Relaxed surfaces of Ca2Ni3Si5 (Ibam)

Miller indices refer to the conventional cell with roughly a = 9.6 Å, b = 11.3 Å, c = 5.7 Å. A slab's termination, or an adsorbate's site, needn't be the most stable one. Unless it was free, the lattice is the bulk crystal's, which may come from another functional.

A (010) slab (8 Ca, 12 Ni and 20 Si atoms), relaxed in r2SCAN:
40
Lattice="5.5788 0 0 0 9.7184 0 0 0 26.4894" pbc="T T F"
Si 1.395 0 7.753
Si 4.184 0 7.753
Ca 2.789 2.598 8.764
Ca 0 7.121 8.764
Ni 0 1.406 8.922
Ni 2.789 8.312 8.922
Si 0 3.606 9.343
Si 2.789 6.112 9.343
Si 1.395 0 10.214
Si 4.184 0 10.214
Ni 1.395 4.859 10.589
Ni 4.184 4.859 10.589
Si 2.789 3.323 11.64
Si 0 6.396 11.64
Ni 2.789 0.979 11.846
Ni 0 8.739 11.846
Ca 0 2.244 11.917
Ca 2.789 7.475 11.917
Si 1.395 4.859 13.033
Si 4.184 4.859 13.033
Si 1.395 0 13.457
Si 4.184 0 13.457
Ca 2.789 2.616 14.572
Ni 0 3.88 14.643
Ni 2.789 5.838 14.643
Ca 0 7.103 14.572
Si 0 1.536 14.85
Si 2.789 8.182 14.85
Ni 1.395 0 15.9
Ni 4.184 0 15.9
Si 1.395 4.859 16.276
Si 4.184 4.859 16.276
Si 2.789 1.253 17.147
Si 0 8.465 17.147
Ni 2.789 3.453 17.567
Ni 0 6.266 17.567
Ca 0 2.262 17.726
Ca 2.789 7.457 17.726
Si 1.395 4.859 18.737
Si 4.184 4.859 18.737

A (101) slab (12 Ca, 18 Ni and 30 Si atoms), relaxed in r2SCAN:
60
Lattice="7.9115 0 0 0.0244 7.9115 0 0 0 28.4211" pbc="T T F"
Si 0.95 2.748 7.696
Ni 4.373 6.495 7.823
Ca 7.38 5.315 7.921
Ca 3.558 1.525 8.102
Si 2.144 6.776 8.153
Si 6.64 2.313 8.276
Si 4.555 4.368 8.292
Ni 0.48 0.584 8.376
Si 6.124 7.861 8.542
Ni 2.294 4.47 8.571
Ni 5.771 3.58 9.984
Si 1.743 0.108 10.203
Si 3.477 3.536 10.438
Si 1.443 5.599 10.452
Ca 4.364 6.465 10.546
Si 5.606 1.359 10.551
Ni 7.412 7.458 10.551
Ca 0.567 2.647 10.704
Si 6.966 5.229 11.049
Ni 3.38 1.341 11.236
Ni 2.615 4.697 12.263
Si 6.975 0.729 12.525
Ca 5.444 3.36 12.915
Si 4.568 0.404 13.006
Si 2.472 2.494 13.045
Si 0.419 4.57 13.033
Ni 6.468 6.429 13.012
Ca 1.638 7.426 13.074
Si 4.232 5.905 13.474
Ni 0.258 2.347 13.656
Ni 3.744 1.643 14.765
Si 7.706 5.996 14.947
Ca 2.388 4.475 15.347
Si 1.53 1.496 15.376
Si 7.346 3.585 15.416
Ni 5.47 5.473 15.41
Si 3.607 7.332 15.388
Ca 6.47 0.63 15.506
Si 4.939 3.261 15.896
Ni 1.411 7.204 16.158
Ni 0.622 2.649 17.185
Si 4.972 6.673 17.372
Ca 3.435 1.343 17.717
Si 6.307 2.631 17.87
Ni 4.526 4.443 17.87
Ca 7.573 5.436 17.875
Si 0.525 0.454 17.983
Si 2.584 6.302 17.969
Si 2.259 3.882 18.218
Ni 6.142 0.409 18.437
Ni 1.732 7.431 19.85
Si 5.814 4.04 19.879
Ni 3.523 3.406 20.045
Si 5.273 1.677 20.145
Si 7.383 7.533 20.129
Ca 0.444 2.465 20.319
Si 1.882 5.125 20.268
Ca 4.558 6.586 20.5
Ni 7.565 5.407 20.598
Si 3.052 1.242 20.725

A (021) slab (24 Ca, 36 Ni and 60 Si atoms), relaxed in r2SCAN:
120
Lattice="9.7184 0 0 0 15.789 0 0 0 25.1753" pbc="T T F"
Ca 7.203 3.019 7.506
Si 3.449 7.017 7.464
Ca 7.374 10.913 7.506
Si 1.41 14.911 7.464
Ni 3.637 2.977 7.599
Si 4.792 4.956 7.605
Ca 7.358 6.862 7.615
Ni 1.222 10.872 7.599
Si 0.067 12.851 7.605
Ca 7.219 14.756 7.615
Si 4.76 1.02 7.66
Si 1.321 2.817 7.733
Si 0.016 4.851 7.736
Ni 1.104 6.87 7.729
Si 0.099 8.914 7.66
Si 3.538 10.711 7.733
Si 4.843 12.745 7.736
Ni 3.755 14.765 7.729
Ni 0.129 0.916 8.025
Ni 4.73 8.81 8.025
Si 8.215 1.124 9.527
Si 4.837 2.961 9.537
Si 4.851 6.94 9.517
Si 6.363 9.018 9.527
Si 0.022 10.856 9.537
Si 0.009 14.835 9.517
Ca 2.506 4.968 9.556
Ni 6.028 4.956 9.552
Ca 2.354 12.863 9.556
Ni 8.55 12.85 9.552
Ca 2.517 0.918 9.68
Ni 5.962 0.918 9.651
Ni 9.708 2.933 9.674
Si 8.297 4.778 9.738
Si 0.009 6.793 9.699
Ca 2.342 8.813 9.68
Ni 8.616 8.812 9.651
Ni 4.869 10.827 9.674
Si 6.281 12.672 9.738
Si 4.851 14.687 9.699
Si 9.707 1.092 11.518
Si 1.471 3.091 11.457
Ca 7.182 6.94 11.548
Si 4.87 8.987 11.518
Si 3.388 10.985 11.457
Ca 7.395 14.834 11.548
Ni 3.767 2.893 11.613
Ni 0 4.885 11.629
Si 4.87 4.934 11.557
Ni 3.753 6.95 11.561
Ni 1.093 10.787 11.613
Ni 4.859 12.779 11.629
Si 9.708 12.828 11.557
Ni 1.106 14.844 11.561
Si 4.876 0.877 11.707
Ca 7.166 2.922 11.659
Si 1.433 6.746 11.723
Si 9.701 8.772 11.707
Ca 7.411 10.816 11.659
Si 3.427 14.64 11.723
Ca 2.307 1.011 13.516
Si 0.017 3.055 13.469
Si 8.286 5.082 13.453
Ni 0 6.942 13.546
Ca 2.552 8.906 13.516
Si 4.842 10.95 13.469
Si 6.292 12.976 13.453
Ni 4.859 14.837 13.546
Ni 8.626 1.04 13.563
Ca 2.536 4.887 13.627
Ni 5.965 4.877 13.614
Si 4.848 6.893 13.618
Ni 5.952 8.934 13.563
Ca 2.323 12.782 13.627
Ni 8.612 12.772 13.614
Si 0.011 14.788 13.618
Si 6.33 0.842 13.718
Si 4.848 2.84 13.657
Si 8.247 8.736 13.718
Si 0.011 10.735 13.657
Si 1.421 7.05 15.438
Si 3.438 14.944 15.438
Ni 4.849 1 15.501
Ni 1.103 3.015 15.524
Ca 7.376 3.014 15.495
Si 9.71 5.034 15.476
Ni 0.01 8.894 15.501
Ni 3.756 10.909 15.524
Ca 7.201 10.909 15.495
Si 4.868 12.929 15.476
Si 9.697 0.971 15.638
Si 3.356 2.809 15.648
Ni 3.691 6.871 15.623
Ca 7.213 6.859 15.62
Si 4.881 8.866 15.638
Si 1.503 10.703 15.648
Ni 1.168 14.766 15.623
Ca 7.365 14.754 15.62
Si 4.868 4.887 15.658
Si 9.71 12.782 15.658
Ni 4.988 3.017 17.151
Ni 9.589 10.911 17.151
Si 6.18 1.116 17.442
Ni 8.614 4.957 17.446
Si 9.702 6.976 17.44
Si 8.397 9.01 17.442
Ni 5.963 12.852 17.446
Si 4.875 14.871 17.44
Si 9.62 2.913 17.516
Si 4.958 10.807 17.516
Ni 8.496 0.956 17.576
Ca 2.36 4.966 17.561
Si 4.926 6.871 17.57
Ni 6.081 8.85 17.576
Ca 2.499 12.86 17.561
Si 9.651 14.765 17.57
Ca 2.344 0.914 17.669
Si 6.269 4.81 17.711
Ca 2.515 8.808 17.669
Si 8.309 12.705 17.711

A (121) slab (12 Ca, 18 Ni and 30 Si atoms), relaxed in r2SCAN:
60
Lattice="7.9115 0 0 3.9095 10.4668 0 0 0 25.9962" pbc="T T F"
Ca 4.754 2.355 7.592
Ca 5.466 10.131 7.666
Si 7.617 2.056 8.404
Si 8.568 9.848 8.36
Si 5.382 7.238 8.64
Ni 6.725 0.012 8.831
Si 2.077 2.381 8.789
Ni 2.583 4.595 8.85
Ni 7.527 7.947 8.974
Si 4.798 4.967 9.095
Si 9.189 6.397 9.441
Si 3.826 8.73 9.73
Ni 3.263 0.64 9.845
Ni 6.368 3.424 9.783
Si 8.572 4.01 10.045
Si 5.487 1.301 10.261
Ni 3.483 6.523 10.29
Si 6.21 9.06 10.44
Ca 0.51 1.008 11.088
Ca 6.597 6.078 11.194
Ca 9.233 8.83 11.186
Ca 3.526 3.414 11.289
Si 9.524 5.834 11.884
Ni 4.405 8.375 12.048
Si 6.426 3.156 12.084
Si 3.351 0.485 12.185
Ni 8.643 3.736 12.385
Si 4.008 6.116 12.521
Ni 5.549 1.063 12.552
Si 6.646 8.627 12.782
Si 11.101 10.001 13.214
Ni 8.288 7.098 13.444
Si 1.918 2.045 13.476
Ni 5.194 4.425 13.611
Si 10.486 7.676 13.811
Si 7.411 5.005 13.912
Ni 5.43 10.253 13.948
Si 4.313 2.327 14.112
Ca 2.4 4.747 14.708
Ca 7.24 2.083 14.803
Ca 8.514 9.798 14.811
Ca 5.415 7.153 14.908
Si 3.624 9.568 15.556
Ni 2.442 1.638 15.706
Si 8.35 6.86 15.736
Si 5.264 4.151 15.952
Ni 7.469 4.737 16.213
Ni 10.574 7.521 16.151
Si 6.009 9.898 16.266
Si 4.648 1.764 16.555
Si 9.039 3.194 16.901
Ni 6.31 0.214 17.022
Ni 3.343 3.567 17.147
Si 3.849 5.78 17.208
Ni 7.112 8.149 17.165
Si 0.543 0.923 17.356
Si 6.22 6.105 17.592
Si 9.178 8.779 17.636
Ca 4.368 8.496 18.33
Ca 9.083 5.806 18.404

A (321) slab (20 Ca, 30 Ni and 50 Si atoms), relaxed in r2SCAN:
100
Lattice="7.9115 0 0 3.9533 15.286 0 0 0 26.4222" pbc="T T F"
Si 5.226 2.027 7.586
Si 9.704 8.884 7.63
Si 5.915 5.321 7.68
Si 10.488 12.613 7.693
Si 8.236 4.932 7.781
Ca 4.604 8.052 7.903
Ni 7.319 1.195 8.017
Ca 3.266 4.251 7.975
Ca 2.638 0.414 8.212
Ni 7.554 8.962 8.22
Ca 5.62 11.795 8.21
Ni 2.949 10.558 8.429
Ni 9.423 6.814 8.477
Si 3.969 14.396 8.543
Si 8.57 10.953 8.552
Ni 8.441 13.198 8.565
Si 9.552 15.137 8.691
Si 0.797 2.77 8.791
Ni 6.488 3.449 8.944
Si 7.214 6.915 8.979
Si 4.634 2.036 9.953
Si 3.245 6.498 10.005
Ni 5.459 5.684 10.084
Si 6.418 9.398 10.118
Si 4.055 10.016 10.271
Ni 2.414 2.535 10.411
Si 7.229 13.405 10.354
Ni 5.085 13.905 10.469
Ca 9.344 8.759 10.704
Ca 10.39 12.627 10.673
Ca 8.584 4.977 10.839
Ni 8.63 15.142 10.843
Ca 7.444 1.114 10.879
Ni 7.608 11.224 10.914
Si 6.014 3.715 11.187
Si 3.63 4.349 11.182
Si 2.424 0.365 11.327
Si 6.714 7.25 11.345
Ni 4.507 7.994 11.333
Si 5.398 11.807 11.385
Si 2.671 6.579 12.451
Si 1.503 2.659 12.563
Ni 3.511 10.3 12.557
Si 4.349 14.063 12.642
Si 9.173 11.011 12.654
Si 9.849 14.618 12.809
Ni 8.356 7.069 12.946
Ca 4.444 1.948 13.015
Ni 7.195 3.174 13.086
Ca 6.587 9.573 13.158
Ni 2.751 4.444 13.336
Ca 7.313 13.331 13.264
Ca 5.503 5.67 13.408
Ni 1.591 0.549 13.476
Si 4.051 8.286 13.613
Si 9.551 8.841 13.78
Si 4.727 11.893 13.768
Si 8.443 4.959 13.859
Ni 10.388 12.604 13.865
Si 7.275 1.039 13.972
Si 8.502 11.097 15.037
Si 3.233 0.368 15.077
Si 7.523 7.253 15.096
Ni 9.393 14.91 15.089
Si 6.316 3.269 15.24
Si 3.933 3.903 15.235
Ca 2.502 6.504 15.544
Ni 6.292 11.68 15.508
Ca 1.363 2.641 15.584
Ni 5.27 7.762 15.579
Ca 3.51 10.276 15.749
Ca 4.555 14.145 15.718
Ni 7.532 5.083 16.011
Ni 8.815 8.999 15.953
Si 6.671 9.499 16.068
Si 9.845 12.888 16.151
Ni 4.488 1.934 16.338
Si 7.481 13.505 16.304
Si 6.702 1.12 16.417
Si 5.312 5.582 16.469
Si 2.732 0.703 17.443
Ni 3.459 4.169 17.478
Si 9.149 4.847 17.631
Si 4.348 7.767 17.731
Ni 0.523 0.804 17.945
Si 9.931 8.508 17.879
Ni 5.459 9.706 17.857
Si 5.33 11.951 17.871
Ni 10.951 12.346 17.994
Ca 7.309 7.204 18.21
Ca 8.28 11.109 18.213
Ni 6.346 13.942 18.202
Ca 6.681 3.366 18.447
Ni 2.627 6.423 18.405
Ca 9.296 14.852 18.519
Si 1.711 2.686 18.641
Si 4.032 2.297 18.742
Si 3.412 10.291 18.729
Si 4.721 5.591 18.836
Si 4.196 14.02 18.792
